Relaxed point defects in Li4NaK27Si32 (R3)

Each is one defect in a periodic cell, named by the atoms that it adds and removes. Nearby atoms may have rearranged, and its site needn't be the most stable one. Unless it was free, the lattice is the bulk crystal's, which may come from another functional.

Si in place of one K atom (K26Li4NaSi33, charge -1), relaxed in r2SCAN:
64
Lattice="-8.8264 5.0959 7.2386 -8.8264 -5.0959 -7.2386 0 -10.1919 7.2386" pbc="T T T"
Li -8.861 -5.039 -7.137
Si -8.562 -6.331 -4.868
Si -10.048 -4.39 -4.842
Si -7.626 -4.104 -4.752
Si -8.825 -5.006 -2.904
K -13.595 -2.735 -2.728
K -7.082 -3.219 -0.718
K -8.071 -7.344 -0.583
Si -4.075 -5.024 -0.608
Si -11.094 -8.986 -0.494
K -11.066 -4.534 -0.455
Si -11.205 -1.078 -0.48
Si -14.437 -4.844 -0.175
Li -4.407 -7.595 0.007
Li -13.29 -7.491 0.133
K -3.679 -0.472 0.148
K -7.555 -11.763 0.214
Si -5.592 -5.546 1.243
Si -4.252 -3.573 1.268
Si -9.824 -1.961 1.31
Si -10.868 -7.413 1.35
Si -9.822 -9.546 1.453
Si -12.19 -1.967 1.491
Si -12.196 -9.428 1.628
Si -3.186 -5.676 1.568
Si -11.035 0.122 1.625
K -6.818 -1.81 2.477
K -6.922 -8.352 2.741
K -12.853 -5.015 2.797
K -8.522 1.679 3.365
K -3.264 -8.701 3.456
K -14.902 -8.211 3.573
K -13.136 2.482 3.618
K -0.132 -5.358 3.755
K -2.555 -2.08 3.792
K -14.485 -1.479 3.883
K -9.27 -11.739 3.99
K -4.789 -4.92 4.522
K -10.927 -8.522 4.611
K -10.696 -1.598 4.554
Na -8.826 -5.139 4.964
Si -5.391 -1.138 5.172
Si -6.659 -10.043 5.684
Si -14.37 -4.456 5.761
Si -5.446 -8 5.891
Si -7.627 -0.47 5.871
Si -7.827 -7.931 6.013
Si -13.299 -6.572 6.042
Si -11.955 -4.591 5.987
Si -6.916 -2.763 6.113
Li -8.846 -10.085 7.271
K -14.196 -9.929 7.339
K -9.731 1.679 7.299
K -2.502 -7.233 7.406
Si -6.524 -8.883 7.826
Si -13.375 -5.081 7.899
K -9.785 -2.869 7.935
K -10.52 -6.899 7.998
K -6.417 -5.573 8.113
Si -7.013 -1.332 8.087
Si -8.95 -5.014 10.331
Si -10.103 -5.904 12.224
Si -7.695 -5.692 12.242
Si -9.092 -3.687 12.3

Si in place of one K atom (K26Li4NaSi33, charge -3), relaxed in r2SCAN:
64
Lattice="-8.8264 5.0959 7.2386 -8.8264 -5.0959 -7.2386 0 -10.1919 7.2386" pbc="T T T"
Li -8.906 -5.143 -6.973
Si -8.886 -6.597 -4.672
Si -10.275 -4.602 -4.665
Si -7.844 -4.392 -4.722
K -13.331 -2.503 -3.312
Si -8.939 -5.172 -2.771
K -7.058 -3.311 -0.648
K -8.196 -7.517 -0.5
K -11.253 -4.59 -0.476
Si -11.195 -9.214 -0.375
Si -11.176 -1.174 -0.406
Si -4.211 -5.131 -0.323
Li -4.54 -7.697 0.146
K -3.755 -0.861 0.098
Li -13.285 -7.598 0.193
Li -8.805 0.068 0.194
K -7.646 -11.849 0.321
K -15.368 -2.748 0.349
Si -10.921 -7.535 1.38
Si -5.834 -5.725 1.382
Si -9.879 -2.236 1.351
Si -9.878 -9.654 1.576
Si -4.494 -3.776 1.621
Si -12.257 -2.007 1.552
Si -10.898 -0.066 1.748
Si -12.241 -9.535 1.8
Si -3.448 -5.912 1.861
Na -8.836 -5.282 2.821
K -12.878 -5.094 2.871
K -6.858 -1.627 2.876
K -6.964 -8.515 3.009
K -3.219 -9.041 3.506
K -14.934 -8.117 3.512
K -8.486 1.726 3.527
K -0.28 -5.334 3.888
K -9.201 -11.88 4.106
K -14.504 -1.344 4.112
K -3.032 -2.119 4.166
K -10.852 -8.396 4.724
K -5.387 -5.325 4.728
K -10.758 -1.776 4.651
Si -8.732 -6.066 5.624
Si -14.667 -4.475 5.776
Si -6.741 -10.21 5.921
Si -13.442 -6.518 5.984
Si -12.223 -4.517 6.035
Si -7.889 -0.518 6.004
Si -5.509 -0.344 5.953
Si -5.208 -8.392 6.089
Si -6.617 -2.515 6.064
Si -7.545 -7.94 6.209
K -10.168 1.456 7.445
K -2.449 -7.406 7.479
K -13.929 -9.428 7.608
K -9.486 -3.204 7.673
Si -13.674 -5.117 7.898
Si -6.664 -1.015 7.99
Si -6.433 -8.995 8.069
K -6.474 -5.556 8.085
K -10.728 -6.865 8.184
Si -8.82 -5.064 10.533
Si -7.465 -5.583 12.439
Si -9.872 -5.954 12.472
Si -8.988 -3.697 12.476

Si in place of one K atom (K26Li4NaSi33, charge -2, atomic moments summing to 0.4 μB), relaxed in r2SCAN:
64
Lattice="-8.8264 5.0959 7.2386 -8.8264 -5.0959 -7.2386 0 -10.1919 7.2386" pbc="T T T"
Li -8.912 -5.139 -6.979
Si -8.875 -6.601 -4.679
Si -10.279 -4.614 -4.681
Si -7.85 -4.389 -4.729
K -13.322 -2.505 -3.278
Si -8.947 -5.172 -2.779
K -7.058 -3.308 -0.677
K -8.169 -7.541 -0.539
K -11.268 -4.609 -0.494
Si -11.179 -9.194 -0.37
Si -11.174 -1.192 -0.417
Si -4.226 -5.132 -0.326
Li -4.527 -7.701 0.15
K -3.76 -0.823 0.111
Li -13.296 -7.611 0.201
Li -8.813 -0.015 0.204
K -7.615 -11.855 0.312
K -15.374 -2.776 0.339
Si -9.884 -2.257 1.347
Si -10.905 -7.526 1.383
Si -5.843 -5.72 1.382
Si -12.261 -2.023 1.539
Si -9.859 -9.65 1.576
Si -4.507 -3.766 1.608
Si -10.903 -0.084 1.741
Si -12.222 -9.527 1.806
Si -3.456 -5.901 1.856
Na -8.843 -5.27 2.692
K -12.892 -5.095 2.862
K -6.875 -1.64 2.895
K -6.96 -8.496 2.995
K -3.251 -9.03 3.53
K -14.93 -8.115 3.544
K -8.518 1.714 3.563
K -0.25 -5.324 3.856
K -9.214 -11.898 4.082
K -3.007 -2.11 4.149
K -14.502 -1.334 4.091
K -10.813 -8.391 4.707
K -5.26 -5.246 4.705
K -10.778 -1.764 4.655
Si -8.618 -6 5.572
Si -14.59 -4.505 5.768
Si -6.724 -10.182 5.893
Si -5.534 -0.41 5.946
Si -13.371 -6.548 6.008
Si -7.914 -0.535 6.023
Si -5.311 -8.297 6.122
Si -12.162 -4.525 6.053
Si -6.676 -2.554 6.092
Si -7.671 -8.002 6.275
K -10.183 1.474 7.439
K -2.449 -7.389 7.476
K -13.932 -9.446 7.616
K -9.542 -3.112 7.774
Si -13.62 -5.133 7.909
Si -6.682 -1.042 8.003
Si -6.471 -8.997 8.094
K -6.475 -5.546 8.138
K -10.671 -6.87 8.199
Si -8.841 -5.064 10.529
Si -7.498 -5.583 12.443
Si -9.906 -5.943 12.465
Si -9.011 -3.685 12.462

Si in place of one Na atom (K27Li4Si33, charge +1), relaxed in r2SCAN:
64
Lattice="-8.8264 5.0959 7.2386 -8.8264 -5.0959 -7.2386 0 -10.1919 7.2386" pbc="T T T"
Li -8.8 -5.087 -7.13
Si -7.719 -4.219 -4.864
Si -8.677 -6.467 -4.846
Si -10.137 -4.513 -4.824
K -4.295 -2.577 -3.403
Si -8.814 -5.064 -2.923
K -11.317 -4.628 -0.747
Si -11.077 -9.166 -0.617
K -7.997 -7.337 -0.63
K -7.242 -3.194 -0.648
Si -11.273 -1.1 -0.635
Si -4.235 -4.942 -0.508
Li -8.896 -0.02 0.049
K -7.209 -11.651 0.148
Li -13.213 -7.731 0.185
Li -4.434 -7.467 0.196
K -15.372 -3.146 0.197
K -3.744 -0.51 0.219
Si -10.822 -7.579 1.192
Si -10.054 -2.159 1.177
Si -12.418 -2.056 1.24
Si -9.682 -9.656 1.271
Si -5.758 -5.496 1.298
Si -4.475 -3.51 1.386
Si -12.05 -9.651 1.563
Si -11.177 -0.041 1.559
Si -3.356 -5.584 1.682
K -7.226 -2.202 2.765
K -7.199 -7.981 2.938
K -11.659 -4.919 2.877
K -14.707 -8.098 3.514
K -8.463 1.538 3.486
K -13.16 -12.408 3.614
K -3.277 -8.787 3.633
K -0.391 -5.154 3.753
K -14.471 -1.305 3.84
K -9.169 -11.796 3.887
K -2.822 -2.042 3.898
K -10.685 -8.495 4.508
K -10.992 -1.582 4.549
K -5.053 -5.019 4.615
Si -9.092 -4.646 5.217
Si -13.588 -4.202 5.568
Si -5.854 -1.474 5.603
Si -6.697 -10.05 5.676
Si -12.886 -6.437 5.918
Si -8.094 -0.74 6.005
Si -5.426 -8.08 6.076
Si -7.803 -7.936 6.17
Si -11.308 -4.683 6.195
Si -7.556 -3.053 6.152
K -14.053 -9.558 7.216
K -2.26 -7.382 7.221
K -10.162 1.694 7.282
Si -6.588 -9.031 7.936
Si -12.965 -4.97 7.852
Si -6.867 -1.553 7.876
K -6.453 -5.591 8.104
K -10.342 -7.082 8.152
K -9.851 -2.759 8.404
Si -8.801 -5.156 10.382
Si -9.962 -5.879 12.328
Si -7.524 -5.767 12.295
Si -8.842 -3.705 12.272

Si in place of one Na atom (K27Li4Si33, charge -3), relaxed in r2SCAN:
64
Lattice="-8.8264 5.0959 7.2386 -8.8264 -5.0959 -7.2386 0 -10.1919 7.2386" pbc="T T T"
Li -8.836 -5.086 -7.105
Si -8.707 -6.474 -4.799
Si -10.102 -4.473 -4.781
Si -7.678 -4.265 -4.784
Si -8.826 -5.088 -2.867
Si -11.073 -9.268 -0.582
K -8.116 -7.418 -0.459
Si -4.108 -5.036 -0.499
K -11.169 -4.506 -0.484
K -7.163 -3.378 -0.453
Si -11.28 -0.987 -0.525
Li -13.228 -7.626 0.012
Li -8.82 -0.028 0.07
K -7.654 -11.771 0.173
K -15.217 -2.756 0.201
K -3.602 -0.726 0.211
Si -10.972 -7.619 1.199
Si -9.947 -2.022 1.245
Si -5.589 -5.745 1.285
Si -12.274 -9.662 1.501
Si -9.889 -9.703 1.459
Si -4.351 -3.723 1.488
Si -12.291 -1.892 1.452
Si -3.181 -5.796 1.615
Si -11.039 0.119 1.627
K -6.928 -8.529 2.802
K -6.944 -1.856 2.845
K -12.377 -4.985 2.905
K -3.118 -8.804 3.343
K -14.809 -8.227 3.309
K -8.464 1.672 3.367
K -4.463 -12.666 3.704
K -13.341 -12.638 3.687
K -17.487 -5.12 3.786
K -2.828 -2.028 4.044
K -14.464 -1.427 4.039
K -9.208 -11.749 4.071
K -10.729 -7.963 4.531
K -5.009 -5.175 4.547
K -10.649 -1.696 4.562
Si -9.83 -4.738 5.401
Si -6.466 -10.44 5.82
Si -14.41 -4.383 5.776
Si -5.335 -0.391 5.778
Si -5.351 -8.333 5.887
Si -13.546 -6.603 5.928
Si -7.716 -0.402 5.897
Si -7.718 -8.353 5.986
Si -6.626 -2.474 6.011
Si -11.998 -4.805 6.102
K -14.048 -9.495 7.313
K -2.462 -7.425 7.263
Li -13.133 -2.644 7.291
K -10.018 1.584 7.286
K -6.877 -5.565 7.528
Si -6.396 -9.138 7.883
K -10.457 -6.915 7.926
Si -13.527 -5.25 7.93
K -9.401 -2.701 7.924
Si -6.45 -0.913 7.873
Si -8.788 -5.119 10.379
Si -9.984 -5.911 12.286
Si -7.559 -5.697 12.336
Si -8.941 -3.706 12.291

Si in place of one Li atom (K27Li3NaSi33, charge -1), relaxed in r2SCAN:
64
Lattice="-8.8264 5.0959 7.2386 -8.8264 -5.0959 -7.2386 0 -10.1919 7.2386" pbc="T T T"
Si -10.15 -4.636 -4.874
Si -7.735 -4.283 -4.853
Si -8.624 -6.543 -4.82
K -8.752 -10.23 -3.445
Si -8.85 -5.118 -2.924
Si -4.418 -4.139 -0.724
K -8.001 -7.462 -0.557
Si -11.285 -1.245 -0.569
Si -11.023 -9.155 -0.497
K -11.206 -4.716 -0.484
K -7.419 -3.229 -0.503
K -3.808 -0.69 0.028
Li -8.956 0.026 0.038
K -7.498 -11.803 0.107
Li -13.247 -7.75 0.12
Li -0.031 -0.062 0.085
K -15.272 -2.971 0.17
Si -5.375 -5.686 1.007
Si -9.956 -2.121 1.252
Si -9.747 -9.694 1.447
Si -10.876 -7.606 1.375
Si -12.324 -2.088 1.42
Si -11.153 -0.029 1.548
Si -12.123 -9.688 1.614
Si -4.393 -3.548 1.574
Si -3.124 -5.529 2.035
K -6.848 -8.384 2.716
K -12.79 -5.17 2.829
K -6.888 -1.629 2.819
K -3.173 -8.724 3.388
K -8.671 1.594 3.423
K -4.791 -12.539 3.518
K -14.817 -8.247 3.467
K -4.449 2.379 3.727
K -9.286 -11.906 3.918
K -2.752 -2.101 4.007
K -14.32 -1.286 4.17
K -10.577 -1.953 4.392
K -10.89 -8.627 4.609
K -4.9 -5.067 4.658
Na -8.974 -5.208 5.194
Si -6.815 -10.118 5.68
Si -14.288 -4.511 5.706
Si -5.495 -0.818 5.791
Si -5.458 -8.174 5.937
Si -7.863 -0.608 5.948
Si -13.254 -6.678 5.975
Si -11.926 -4.653 6.037
Si -7.836 -7.952 6.058
Si -6.9 -2.783 6.086
Si -12.148 -1.054 7.004
K -14.09 -9.661 7.238
K -2.361 -7.409 7.204
K -10.037 1.625 7.265
Si -13.407 -5.142 7.844
Si -6.604 -9.019 7.855
Si -6.648 -1.206 7.912
K -10.615 -6.964 8.074
K -6.423 -5.651 8.088
K -9.659 -2.771 8.074
Si -8.858 -5.143 10.33
Si -7.6 -5.806 12.246
Si -10.039 -5.906 12.251
Si -8.907 -3.751 12.26

Si in place of one Li atom (K27Li3NaSi33, charge -3), loosely relaxed in r2SCAN:
64
Lattice="-8.8264 5.0959 7.2386 -8.8264 -5.0959 -7.2386 0 -10.1919 7.2386" pbc="T T T"
Li -8.815 -5.091 -7.143
Si -8.651 -6.473 -4.813
Si -10.011 -4.458 -4.819
Si -7.577 -4.289 -4.812
K -8.833 -10.205 -3.545
K -13.252 -2.589 -3.544
K -4.444 -2.562 -3.435
Si -8.742 -5.071 -2.887
Si -11.027 -9.198 -0.543
Si -11.183 -1.154 -0.48
K -7.959 -7.436 -0.402
Si -4.163 -4.931 -0.421
K -11.074 -4.577 -0.415
K -7.147 -3.329 -0.356
Si -4.477 -7.694 -0.042
K -7.588 -11.86 0.142
Li -13.217 -7.646 0.071
Li -8.824 0.003 0.101
K -15.218 -2.797 0.193
K -3.626 -0.614 0.191
Si -10.894 -7.612 1.312
Si -5.531 -5.644 1.438
Si -9.876 -2.015 1.409
Si -9.844 -9.732 1.46
Si -12.231 -9.644 1.53
Si -12.246 -1.98 1.497
Si -3.163 -5.727 1.598
Si -4.293 -3.533 1.591
Si -11.078 0.096 1.605
K -6.861 -8.448 2.778
K -12.732 -5.15 2.765
K -6.788 -1.707 2.874
K -3.271 -8.726 3.261
K -14.86 -8.202 3.394
K -8.553 1.648 3.382
K -9.067 -11.826 4.037
K -2.759 -1.932 4.068
K -14.409 -1.495 4.128
Na -8.944 -5.121 4.351
K -10.878 -8.588 4.556
K -4.852 -5.068 4.597
K -10.874 -1.62 4.685
Si -14.562 -4.584 5.645
Si -6.563 -10.29 5.846
Si -5.426 -8.202 5.933
Si -13.271 -6.651 5.906
Si -12.168 -4.467 5.85
Si -7.788 -0.49 5.943
Si -5.401 -0.522 5.873
Si -7.793 -8.161 6.061
Si -6.704 -2.593 6.088
K -2.435 -7.396 7.227
K -13.995 -9.579 7.254
K -10.052 1.642 7.296
K -10.573 -6.828 7.828
K -6.563 -5.595 7.844
Si -13.617 -5.082 7.791
K -9.643 -2.802 7.78
Si -6.447 -9.041 7.93
Si -6.589 -1.009 7.946
Si -8.896 -5.104 10.316
Si -7.614 -5.705 12.242
Si -9.002 -3.703 12.24
Si -10.048 -5.9 12.25

Si in place of one Li atom (K27Li3NaSi33, charge -2, atomic moments summing to 0.4 μB), loosely relaxed in r2SCAN:
64
Lattice="-8.8264 5.0959 7.2386 -8.8264 -5.0959 -7.2386 0 -10.1919 7.2386" pbc="T T T"
Li -8.834 -5.089 -7.147
Si -8.634 -6.474 -4.803
Si -10.044 -4.49 -4.833
Si -7.614 -4.269 -4.806
K -8.862 -10.178 -3.551
K -13.23 -2.554 -3.506
K -4.448 -2.538 -3.488
Si -8.78 -5.066 -2.885
Si -11.022 -9.185 -0.525
Si -11.209 -1.155 -0.453
K -7.925 -7.432 -0.435
Si -4.172 -4.715 -0.412
K -11.101 -4.588 -0.4
K -7.201 -3.255 -0.392
K -7.577 -11.882 0.104
Li -13.24 -7.672 0.078
K -3.684 -0.585 0.12
Li -8.854 0.027 0.079
K -15.245 -2.847 0.206
Si -10.891 -7.597 1.314
Si -5.555 -5.497 1.36
Si -9.902 -2.033 1.419
Si -9.799 -9.703 1.46
Si -12.272 -1.99 1.526
Si -12.187 -9.645 1.568
Si -3.195 -5.517 1.62
Si -4.356 -3.391 1.608
Si -11.092 0.075 1.642
K -6.767 -8.462 2.68
K -12.779 -5.157 2.786
K -6.853 -1.66 2.867
K -3.198 -8.669 3.205
K -14.886 -8.233 3.358
K -8.531 1.648 3.413
K -9.122 -11.838 4.013
K -2.748 -1.944 4.084
K -14.447 -1.436 4.203
K -10.841 -8.598 4.546
Na -8.885 -5.097 4.564
K -4.807 -5.051 4.567
K -10.91 -1.632 4.711
Si -6.643 -10.211 5.748
Si -14.434 -4.607 5.734
Si -13.257 -6.76 5.839
Si -5.466 -0.586 5.848
Si -5.41 -8.178 5.863
Si -7.79 -8.075 5.983
Si -11.932 -4.729 5.99
Si -7.851 -0.523 5.953
Si -6.77 -2.64 6.079
Si -13.187 -2.945 7.113
K -2.412 -7.38 7.228
K -14.028 -9.615 7.28
K -10.048 1.714 7.297
Si -6.492 -8.974 7.844
K -9.723 -2.757 7.84
K -10.494 -6.973 7.924
K -6.508 -5.588 7.877
Si -13.466 -5.309 7.853
Si -6.641 -1.07 7.935
Si -8.868 -5.101 10.302
Si -10.058 -5.885 12.213
Si -9.006 -3.696 12.222
Si -7.624 -5.699 12.257

One interstitial Na atom (K54Li8Na3Si64, charge +1), relaxed in r2SCAN:
129
Lattice="-8.8264 -15.2878 0 -17.6528 0 0 0 -10.1919 -14.4772" pbc="T T T"
K -22.807 -24.9 -14.453
K -11.178 -22.579 -14.454
K -19.003 -13.671 -14.452
K -7.484 -21.993 -14.364
Li -13.238 -17.832 -14.426
Li -4.432 -17.826 -14.425
K -15.324 -13.104 -14.365
K -3.703 -10.762 -14.362
Li -17.663 -10.191 -14.405
Li -8.84 -10.202 -14.422
Si -15.35 -24.254 -13.831
Si -22.171 -20.449 -13.832
Si -15.467 -16.445 -13.832
K -19.302 -22.266 -13.674
K -15.211 -20.861 -13.673
K -18.474 -18.022 -13.674
Si -10.779 -17.638 -13.203
Si -5.829 -15.792 -13.2
Si -9.904 -12.429 -13.197
Si -9.716 -19.773 -13.065
Si -4.51 -13.806 -13.063
Si -12.285 -12.278 -13.062
Si -12.085 -19.66 -12.852
Si -21.079 -15.915 -12.85
Si -10.999 -10.285 -12.848
Na -8.83 -15.288 -12.616
Si -17.531 -11.591 -12.094
Si -1.291 -9.604 -12.094
Si -16.516 -9.374 -12.093
K -6.814 -18.71 -11.685
K -12.812 -15.325 -11.687
K -6.884 -11.826 -11.682
Si -17.661 -20.383 -11.413
K -20.812 -18.944 -11.035
K -14.839 -18.373 -11.034
K -8.504 -8.544 -11.031
K -17.631 -15.232 -10.73
K -13.303 -7.65 -10.73
K -4.385 -7.691 -10.73
K -9.186 -22.033 -10.512
K -2.818 -12.218 -10.512
K -14.505 -11.609 -10.51
Si -17.664 -10.19 -10.166
K -10.811 -18.741 -9.875
K -4.856 -15.27 -9.872
K -10.842 -11.847 -9.871
Si -18.823 -21.178 -9.489
Si -16.391 -20.991 -9.489
Si -17.769 -18.979 -9.489
Na -8.83 -15.287 -8.973
Si -24.367 -20.32 -8.725
Si -14.255 -14.606 -8.725
Si -5.537 -10.934 -8.723
Si -23.052 -18.342 -8.519
Si -13.199 -16.734 -8.519
Si -7.908 -10.786 -8.516
Si -7.776 -18.159 -8.392
Si -11.851 -14.767 -8.393
Si -6.877 -12.935 -8.389
Si -19.876 -14.218 -7.762
Si -13.068 -10.095 -7.763
Si -2.389 -6.259 -7.764
K -16.893 -12.46 -7.747
K -20.013 -9.723 -7.749
K -16.081 -8.387 -7.749
K -14.029 -19.775 -7.25
K -20.004 -17.539 -7.252
K -10.126 -8.544 -7.248
Li -8.835 -5.094 -7.178
Li -0.051 -5.073 -7.151
K -16.332 -16.869 -7.13
Li -22.072 -12.787 -7.149
Li -13.21 -12.713 -7.15
K -6.458 -8.003 -7.131
K -12.541 -5.698 -7.131
Si -24.17 -19.177 -6.58
Si -13.363 -15.348 -6.58
Si -6.625 -11.335 -6.577
K -10.537 -17.16 -6.379
K -24.014 -15.825 -6.374
K -9.606 -12.877 -6.377
Si -19.713 -12.652 -5.898
Si -14.505 -10.736 -5.899
Si -18.768 -7.184 -5.901
Si -18.582 -14.738 -5.824
Si -13.263 -8.714 -5.825
Si -3.488 -7.119 -5.826
Si -20.954 -14.73 -5.634
Si -12.085 -10.773 -5.635
Si -2.293 -5.069 -5.635
Si -8.684 -6.493 -4.868
Si -10.125 -4.525 -4.87
Si -7.7 -4.261 -4.867
K -21.541 -10.197 -4.451
K -15.728 -6.828 -4.451
K -15.714 -13.547 -4.449
Si -8.836 -15.288 -4.16
K -12.014 -13.832 -3.794
K -23.638 -13.262 -3.793
K -17.33 -3.48 -3.794
K -8.83 -10.186 -3.612
K -13.242 -2.551 -3.613
K -4.426 -2.549 -3.609
K -18.027 -16.928 -3.342
K -11.645 -7.138 -3.343
K -5.663 -6.505 -3.343
Si -8.838 -5.092 -2.945
K -19.647 -13.69 -2.668
K -13.638 -10.159 -2.669
K -19.701 -6.725 -2.67
Si -9.988 -16.098 -2.237
Si -25.21 -15.882 -2.238
Si -8.959 -13.885 -2.237
Na -17.662 -10.194 -2.222
Si -15.5 -15.192 -1.517
Si -5.422 -9.561 -1.518
Si -14.413 -5.818 -1.518
Si -14.227 -13.199 -1.28
Si -21.984 -11.661 -1.281
Si -16.777 -5.714 -1.281
Si -16.608 -13.054 -1.17
Si -20.668 -9.672 -1.172
Si -15.711 -7.848 -1.172
K -8.015 -7.512 -0.743
K -11.344 -4.597 -0.741
K -7.155 -3.172 -0.74
Si -11.013 -9.053 -0.528
Si -4.322 -5.002 -0.526
Si -11.173 -1.23 -0.524

One interstitial K atom (K55Li8Na2Si64, charge +1), relaxed in r2SCAN:
129
Lattice="-8.8264 -15.2878 0 -17.6528 0 0 0 -10.1919 -14.4772" pbc="T T T"
K -22.779 -24.908 -14.445
K -11.184 -22.547 -14.45
K -7.47 -21.988 -14.384
Li -22.073 -17.85 -14.433
Li -13.264 -17.828 -14.433
K -19.024 -13.689 -14.447
K -15.324 -13.118 -14.382
K -3.713 -10.749 -14.383
Li -17.662 -10.189 -14.425
Li -8.823 -10.177 -14.435
Si -15.357 -24.228 -13.848
Si -22.145 -20.453 -13.848
Si -15.485 -16.463 -13.846
K -19.295 -22.274 -13.642
K -15.204 -20.848 -13.643
K -18.486 -18.022 -13.64
Si -10.762 -17.61 -13.191
Si -5.858 -15.791 -13.191
Na -8.836 -15.279 -13.169
Si -9.883 -12.449 -13.192
Si -9.728 -19.761 -13.06
Si -4.509 -13.821 -13.059
Si -12.264 -12.273 -13.059
Si -12.094 -19.616 -12.849
Si -21.108 -15.944 -12.848
Si -10.959 -10.295 -12.848
Si -17.546 -11.591 -12.113
Si -1.283 -9.587 -12.112
Si -16.506 -9.386 -12.111
K -6.796 -18.754 -11.701
K -12.865 -15.317 -11.701
K -6.846 -11.784 -11.702
Si -17.659 -20.384 -11.375
K -20.811 -18.981 -11.035
K -14.87 -18.355 -11.036
K -8.471 -8.526 -11.036
K -17.622 -15.21 -10.653
K -4.377 -7.716 -10.651
K -13.333 -7.645 -10.654
K -9.16 -22.026 -10.516
K -2.836 -12.196 -10.517
K -14.512 -11.637 -10.516
Si -17.663 -10.189 -10.183
K -10.887 -18.803 -9.866
K -22.419 -15.304 -9.865
K -10.854 -11.75 -9.865
K -8.836 -15.288 -9.771
Si -18.806 -21.199 -9.454
Si -16.38 -20.969 -9.454
Si -17.792 -18.983 -9.453
Si -24.291 -20.428 -8.71
Si -14.387 -14.617 -8.708
Si -5.48 -10.813 -8.71
Si -23.06 -18.387 -8.545
Si -13.235 -16.704 -8.544
Si -7.864 -10.767 -8.546
Si -7.789 -18.308 -8.426
Si -11.975 -14.682 -8.427
Si -6.742 -12.869 -8.429
Si -19.868 -14.231 -7.763
Si -13.058 -10.081 -7.762
Si -2.406 -6.26 -7.762
K -16.911 -12.436 -7.72
K -19.985 -9.718 -7.722
K -16.089 -8.415 -7.72
K -14.048 -19.737 -7.238
K -20.026 -17.574 -7.241
Li -22.048 -12.767 -7.161
Li -13.236 -12.701 -7.16
K -10.084 -8.547 -7.239
Li -0.047 -5.104 -7.16
K -16.371 -16.9 -7.097
K -6.466 -7.954 -7.098
K -12.496 -5.716 -7.099
Li -8.834 -5.095 -7.137
Si -24.148 -19.235 -6.591
Si -13.423 -15.338 -6.591
Si -6.586 -11.287 -6.592
K -10.498 -17.106 -6.502
K -24.081 -15.818 -6.5
K -9.579 -12.936 -6.503
Si -19.726 -12.684 -5.888
Si -14.469 -10.73 -5.887
Si -18.79 -7.158 -5.887
Si -18.603 -14.776 -5.817
Si -13.218 -8.713 -5.817
Si -3.51 -7.082 -5.816
Si -20.982 -14.752 -5.658
Si -12.05 -10.785 -5.655
Si -2.298 -5.035 -5.655
Si -8.687 -6.492 -4.817
Si -10.12 -4.521 -4.818
Si -7.697 -4.265 -4.816
K -15.741 -13.533 -4.469
K -21.519 -10.183 -4.469
K -15.725 -6.854 -4.468
Si -8.834 -15.288 -4.185
K -12.018 -13.816 -3.825
K -23.623 -13.265 -3.826
K -17.342 -3.491 -3.822
K -22.12 -17.772 -3.72
K -13.171 -17.825 -3.72
K -8.864 -10.26 -3.719
K -18.033 -16.936 -3.316
K -11.63 -7.137 -3.317
K -5.668 -6.494 -3.316
Si -8.835 -5.092 -2.887
K -19.628 -13.709 -2.669
K -13.631 -10.131 -2.668
K -19.727 -6.729 -2.668
Si -9.987 -16.099 -2.259
Si -25.207 -15.881 -2.259
Si -8.959 -13.883 -2.259
Na -17.668 -10.186 -2.228
Si -15.509 -15.147 -1.543
Si -5.38 -9.574 -1.542
Si -14.445 -5.846 -1.541
Si -14.231 -13.162 -1.289
Si -21.952 -11.674 -1.288
Si -16.804 -5.733 -1.287
Si -16.611 -13.012 -1.179
Si -20.633 -9.688 -1.179
Si -15.743 -7.869 -1.177
K -7.99 -7.628 -0.816
K -11.454 -4.555 -0.82
K -7.059 -3.094 -0.82
Si -11.02 -9.023 -0.519
Si -4.337 -5.022 -0.518
Si -11.148 -1.234 -0.519
